FrK2AgAu2Sb2 (C2/m)

This crystal was derived from FrK2Au3Bi2 (R-3m; itself a constructed crystal) by replacing 33.3% of the Au by Ag in an ordered pattern, then replacing Bi by Sb.

Method
We optimised the atoms and lattice with plane-wave r2SCAN in VASP, keeping the symmetry. For comparison we relaxed it with the hybrid HSE06 (VASP) and PBEsol (VASP).

Computing times, on virtual CPUs of a shared Intel Xeon server
Method | k-points | One run
r2SCAN (VASP) | 5×5×4 | 4.3 min on 2 CPUs
PBEsol (VASP) | 5×5×4 | 3.1 min on 1 CPU
r2SCAN+SOC (VASP) | 5×5×4 | 5.2 min on 16 CPUs
TASK (VASP) | 5×5×4 | 19 min on 2 CPUs
HSE06 (VASP) | 2×2×2 | 6 min on 2 CPUs
r2SCAN0 (VASP) | 3×3×2 | 3.5 min on 6 CPUs
One run is the wall time to compute the 8-atom cell from scratch, at fixed geometry with those k-points, plus any analysis of its bands, orbitals and charges, which differs between methods. Semilocal runs correct the energies, forces and stresses of HSE06 (VASP) for a coarse k-mesh, and a single run's time leaves them out.

Spin-orbit coupling is left out of the properties listed below, though the crystal holds Sb. Optical values are for the mean permittivity over polarisations, from direct transitions, broadened by 0.1 eV or more, and lack excitons, local fields and phonons. They have a k-mesh of their own (8×8×6), which can leave them a few per cent off. For HSE06 they come from its own bands, often on a coarser mesh. The onset of absorption is not the band gap. In tests on known crystals, it was typically 23% too low in PBEsol and 8% too low in r2SCAN, but 9% too high with the hybrid HSE06. In tests on transparent crystals, the index at 589 nm was typically 11% too high in PBEsol and 6% too high in r2SCAN, and 3 or 4% off with the hybrid HSE06. The HSE06 k-mesh is coarse, which can put its gap about 0.1 eV off.

Structure
The crystal is monoclinic (C2/m). Its primitive cell in fractional coordinates:
a, b, c = 6.327, 6.327, 8.227 Å; α, β, γ = 111.13°, 111.13°, 61.92°
K 0.4143 0.4143 0.2551
K 0.5857 0.5857 0.7449
Ag 0 0 0.5
Au 0.5 0 0.5
Au 0 0.5 0.5
Sb 0.2575 0.2575 0.7614
Sb 0.7425 0.7425 0.2386
Fr 0 0 0

Stability
At 0 K, PBEsol finds no imaginary vibration at the zone centre.

Properties
Property | r2SCAN | HSE06 | PBEsol
Band gap (eV) | 1.07 | 1.39 | 0.67
Formation energy (eV/atom) | −0.527 | −0.488 | −0.393
Volume per atom (Å³) | 32.96 | 33.69 | 31.38
Onset of strong absorption (10 per μm), in eV | 1.84 | 2.20 | 1.47
Reflectance at 589 nm (%) | 39.8 | 32.6 | 43.2
Refractive index at 589 nm | 4.04 | 3.64 | 3.75

In r2SCAN the gap is nearly direct; the valence edge is mainly Sb p and Au d. r2SCAN0 typically makes a semiconductor's gap 0.7 eV too wide. The hybrid r2SCAN0 in the program VASP disagrees on the band gap, giving 2.11 eV.